Relaxed crystal structures

Ge3Nb8SiTe16 (P-1), relaxed in r2SCAN+rVV10:
{"group": "P-1", "cell": {"a": 7.54, "b": 10.209, "c": 10.252, "alpha": 101.75, "beta": 100.44, "gamma": 100.22}, "sites": [["Si", "1a", 0, 0, 0], ["Ge", "1g", 0, 0.5, 0.5], ["Ge", "1c", 0, 0.5, 0], ["Ge", "1b", 0, 0, 0.5], ["Nb", "2i", -0.0006, 0.2218, 0.8816], ["Nb", "2i", -0.0007, 0.7228, 0.3835], ["Nb", "2i", -0.0005, 0.3807, 0.2217], ["Nb", "2i", -0.0007, 0.8852, 0.7244], ["Te", "2i", 0.2582, 0.2365, 0.1256], ["Te", "2i", 0.2609, 0.7444, 0.6301], ["Te", "2i", 0.2609, 0.6269, 0.2443], ["Te", "2i", 0.2618, 0.1293, 0.7435], ["Te", "2i", 0.7406, 0.1509, 0.0396], ["Te", "2i", 0.7372, 0.6576, 0.5429], ["Te", "2i", 0.7373, 0.5405, 0.1566], ["Te", "2i", 0.7366, 0.0428, 0.6555]]}

Ge5Nb12SiTe24 (P-1), relaxed in r2SCAN+rVV10:
{"group": "P-1", "cell": {"a": 7.536, "b": 10.225, "c": 15.195, "alpha": 82.43, "beta": 104.09, "gamma": 100.28}, "sites": [["Si", "1a", 0, 0, 0], ["Ge", "1c", 0, 0.5, 0], ["Ge", "2i", 0.0001, 0.3324, 0.3328], ["Ge", "2i", -0.0001, 0.8325, 0.3336], ["Nb", "2i", -0.0006, 0.2613, 0.9211], ["Nb", "2i", -0.0008, 0.5946, 0.2553], ["Nb", "2i", -0.0007, 0.9294, 0.5889], ["Nb", "2i", -0.0005, 0.3064, 0.1477], ["Nb", "2i", -0.0007, 0.6416, 0.4822], ["Nb", "2i", -0.0007, 0.9776, 0.8163], ["Te", "2i", 0.2582, 0.1945, 0.0837], ["Te", "2i", 0.2611, 0.5339, 0.419], ["Te", "2i", 0.2609, 0.8686, 0.7534], ["Te", "2i", 0.2609, 0.5453, 0.1626], ["Te", "2i", 0.2611, 0.88, 0.4966], ["Te", "2i", 0.2619, 0.2153, 0.8289], ["Te", "2i", 0.7406, 0.1374, 0.0264], ["Te", "2i", 0.737, 0.4758, 0.361], ["Te", "2i", 0.7373, 0.8108, 0.6954], ["Te", "2i", 0.7373, 0.488, 0.1042], ["Te", "2i", 0.7371, 0.8228, 0.4382], ["Te", "2i", 0.7365, 0.158, 0.7703]]}

Ge3Nb8SiTe16 (P-1), relaxed in r2SCAN+rVV10:
{"group": "P-1", "cell": {"a": 7.539, "b": 15.873, "c": 6.456, "alpha": 90.25, "beta": 106.53, "gamma": 89.82}, "sites": [["Si", "1a", 0, 0, 0], ["Ge", "1c", 0, 0.5, 0], ["Ge", "2i", 0.0005, 0.2497, 0.4969], ["Nb", "2i", -0.0003, 0.1691, 0.1014], ["Nb", "2i", -0.001, 0.6707, 0.1083], ["Nb", "2i", -0.0004, 0.0801, 0.6049], ["Nb", "2i", -0.0009, 0.5799, 0.6071], ["Te", "2i", 0.2582, 0.0548, 0.3635], ["Te", "2i", 0.2609, 0.5579, 0.3732], ["Te", "2i", 0.2622, 0.1918, 0.8698], ["Te", "2i", 0.2606, 0.6924, 0.8742], ["Te", "2i", 0.7407, 0.0552, 0.1918], ["Te", "2i", 0.7371, 0.5579, 0.1989], ["Te", "2i", 0.7368, 0.1925, 0.6951], ["Te", "2i", 0.737, 0.6931, 0.7002]]}

GeNb2Te4 (P-1), relaxed in r2SCAN+rVV10:
{"group": "P-1", "cell": {"a": 6.481, "b": 7.948, "c": 7.522, "alpha": 74.64, "beta": 82.45, "gamma": 89.99}, "sites": [["Ge", "1a", 0, 0, 0], ["Ge", "1e", 0.5, 0.5, 0], ["Nb", "2i", 0.1057, 0.3402, 0.0001], ["Nb", "2i", 0.6058, 0.1596, 0.0005], ["Te", "2i", 0.2449, 0.048, 0.2633], ["Te", "2i", 0.3261, 0.1814, 0.7366], ["Te", "2i", 0.7452, 0.3205, 0.2632], ["Te", "2i", 0.8251, 0.4512, 0.7373]]}

Ge2TaNb3Te8 (P1), relaxed in r2SCAN+rVV10:
{"group": "P1", "cell": {"a": 6.479, "b": 7.937, "c": 7.528, "alpha": 74.69, "beta": 82.48, "gamma": 89.9}, "sites": [["Ge", "1a", 0, 0, 0], ["Ge", "1a", 0.5007, 0.4993, -0.0001], ["Ta", "1a", 0.1061, 0.3402, 0.0001], ["Nb", "1a", 0.8948, 0.6594, 0.9998], ["Nb", "1a", 0.6067, 0.1588, 0.0005], ["Nb", "1a", 0.3947, 0.8405, 0.9993], ["Te", "1a", 0.2452, 0.0492, 0.263], ["Te", "1a", 0.7556, 0.9514, 0.7365], ["Te", "1a", 0.3258, 0.1822, 0.7369], ["Te", "1a", 0.6747, 0.8182, 0.2635], ["Te", "1a", 0.7471, 0.3192, 0.2632], ["Te", "1a", 0.2559, 0.6786, 0.7373], ["Te", "1a", 0.8267, 0.4497, 0.7372], ["Te", "1a", 0.1767, 0.5484, 0.2619]]}

GeNb2Te4 (C2/m), relaxed in r2SCAN+rVV10:
{"group": "I2/m", "cell": {"a": 6.693, "b": 3.696, "c": 14.595, "beta": 94.73}, "sites": [["Ge", "2a", 0, 0, 0], ["Nb", "4i", 0.9284, 0, 0.2571], ["Te", "4i", 0.3445, 0, 0.3497], ["Te", "4i", 0.3538, 0, 0.892]]}

GeNb2Te4 (P2/m), relaxed in r2SCAN+rVV10:
{"group": "P2/m", "cell": {"a": 6.942, "b": 3.595, "c": 7.703, "beta": 106.62}, "sites": [["Ge", "1e", 0.5, 0.5, 0], ["Nb", "2m", 0.2043, 0, 0.0004], ["Te", "2n", 0.0753, 0.5, 0.2395], ["Te", "2m", 0.5923, 0, 0.2894]]}
